Relaxed crystal structures

Ag3In (Pm-3m), relaxed in r2SCAN:
{"group": "Pm-3m", "cell": {"a": 4.186}, "sites": [["Ag", "3c", 0, 0.5, 0.5], ["In", "1a", 0, 0, 0]]}

LuIn3 (Pm-3m), relaxed in r2SCAN:
{"group": "Pm-3m", "cell": {"a": 4.56}, "sites": [["In", "3c", 0, 0.5, 0.5], ["Lu", "1a", 0, 0, 0]]}

Zr3InB (Pm-3m), relaxed in r2SCAN:
{"group": "Pm-3m", "cell": {"a": 4.658}, "sites": [["Zr", "3c", 0, 0.5, 0.5], ["In", "1a", 0, 0, 0], ["B", "1b", 0.5, 0.5, 0.5]]}

Hf3InB (Pm-3m), relaxed in r2SCAN:
{"group": "Pm-3m", "cell": {"a": 4.585}, "sites": [["Hf", "3c", 0, 0.5, 0.5], ["In", "1a", 0, 0, 0], ["B", "1b", 0.5, 0.5, 0.5]]}

MgIn3 (Pm-3m), relaxed in r2SCAN:
{"group": "Pm-3m", "cell": {"a": 4.598}, "sites": [["In", "3c", 0, 0.5, 0.5], ["Mg", "1a", 0, 0, 0]]}

Hf3BeIn (Pm-3m), relaxed in r2SCAN:
{"group": "Pm-3m", "cell": {"a": 4.678}, "sites": [["Hf", "3c", 0, 0.5, 0.5], ["In", "1a", 0, 0, 0], ["Be", "1b", 0.5, 0.5, 0.5]]}

Mg3In (Pm-3m), relaxed in r2SCAN:
{"group": "Pm-3m", "cell": {"a": 4.464}, "sites": [["Mg", "3c", 0, 0.5, 0.5], ["In", "1a", 0, 0, 0]]}

Mg3InB (Pm-3m), relaxed in r2SCAN:
{"group": "Pm-3m", "cell": {"a": 4.619}, "sites": [["Mg", "3c", 0, 0.5, 0.5], ["In", "1a", 0, 0, 0], ["B", "1b", 0.5, 0.5, 0.5]]}
